Relaxed structures: I-42d SiO2(001) on Pmc21 ScAlN2(010) [wurtzite (10-10)]

2 cells of SiO2(001) on 3 of ScAlN2(010), with [010] along [001]; the film is strained by +2.0% and +1.0% in the plane and −0.9% along its normal. The learned potential PET-MAD placed the film on the substrate, for up to three pairs of terminations. DFT then relaxed up to 6 Å on each side of the interface, with the rest of the substrate held and the rest of the film rigid, and the same atoms of each slab alone.

The strained slab of I-42d SiO2(001) alone (40 O and 20 Si atoms), relaxed in r2SCAN+rVV10:
60
Lattice="0 4.9339 0 -9.9652 0 0 0 0 32" pbc="T T F"
O -3.268 0.962 6.896
Si -2.913 0.436 8.27
O -1.124 0.347 8.452
O -3.476 3.914 8.815
Si -9.687 0.04 8.957
O -9.15 3.499 9.045
O -8.575 1.054 9.469
O -3.109 1.36 9.631
Si -3.339 2.885 10.017
Si -8.557 2.522 10.207
O -7.146 3.084 10.684
O -2.02 3.427 10.848
O -4.586 2.831 11.074
O -9.598 2.407 11.419
Si -5.971 3.004 11.832
Si -1.031 2.991 12.009
O -6.511 1.826 12.805
O -5.796 4.305 12.762
O -1.691 1.836 12.911
O -0.626 4.298 12.858
Si -6.148 0.578 13.761
Si -1.165 0.578 13.761
O -7.395 0.075 14.657
O -2.413 0.075 14.657
O -9.885 1.074 14.661
O -4.902 1.074 14.661
Si -8.638 0.578 15.558
Si -3.655 0.578 15.558
O -8.133 1.814 16.463
O -3.151 1.814 16.463
O -9.142 4.28 16.47
O -4.159 4.28 16.47
Si -8.639 3.045 17.376
Si -3.657 3.045 17.376
O -9.886 2.542 18.273
O -4.904 2.542 18.273
O -7.394 3.541 18.276
O -2.411 3.541 18.276
Si -6.146 3.045 19.174
Si -1.164 3.045 19.174
O -6.608 1.794 20.081
O -1.626 1.794 20.081
O -5.686 4.249 20.132
O -0.703 4.249 20.132
Si -5.989 0.629 21.007
Si -1.006 0.629 21.007
O -9.563 1.074 21.648
O -4.581 1.074 21.648
O -7.065 0.332 22.174
O -2.083 0.332 22.174
Si -8.442 0.888 22.797
Si -3.459 0.888 22.797
O -8.239 2.354 23.459
O -3.256 2.354 23.459
O -8.952 4.792 23.929
O -3.97 4.792 23.929
Si -9.262 3.272 24.303
Si -4.28 3.272 24.303
O -5.427 2.783 25.156
O -0.445 2.783 25.156
